Relaxed crystal structures

NiV11O18 (P1), relaxed in r2SCAN:
{"group": "P1", "cell": {"a": 5.45, "b": 7.383, "c": 8.607, "alpha": 112.81, "beta": 104.9, "gamma": 97.82}, "sites": [["Ni", "1a", 0.0039, -0.0034, 0.0007], ["V", "1a", 0.2714, 0.3627, 0.3298], ["V", "1a", 0.2754, 0.8686, 0.3313], ["V", "1a", 0.3235, 0.3341, 0.6666], ["V", "1a", 0.3345, 0.8376, 0.6676], ["V", "1a", 0.6023, 0.7011, 0.0008], ["V", "1a", 0.6086, 0.1897, 0.9937], ["V", "1a", 0.6604, 0.6639, 0.3294], ["V", "1a", 0.6623, 0.1671, 0.3364], ["V", "1a", 0.933, 0.5318, 0.6689], ["V", "1a", 0.9442, 0.0301, 0.6682], ["V", "1a", 0.9833, 0.4943, 0.9956], ["O", "1a", 0.0041, 0.3141, 0.106], ["O", "1a", 0.0236, 0.3248, 0.7684], ["O", "1a", 0.0289, 0.3299, 0.4591], ["O", "1a", 0.2379, 0.0347, 0.5592], ["O", "1a", 0.2443, 0.0382, 0.8707], ["O", "1a", 0.2634, 0.0625, 0.2362], ["O", "1a", 0.338, 0.6405, 0.7688], ["O", "1a", 0.3563, 0.6608, 0.1242], ["O", "1a", 0.3608, 0.6614, 0.4325], ["O", "1a", 0.5674, 0.3735, 0.5424], ["O", "1a", 0.5718, 0.3642, 0.2255], ["O", "1a", 0.5833, 0.3899, 0.8932], ["O", "1a", 0.6794, 0.9712, 0.4355], ["O", "1a", 0.6824, 0.9945, 0.1031], ["O", "1a", 0.6943, 0.9961, 0.7859], ["O", "1a", 0.8984, 0.6944, 0.894], ["O", "1a", 0.9026, 0.703, 0.2052], ["O", "1a", 0.9254, 0.7251, 0.561]]}
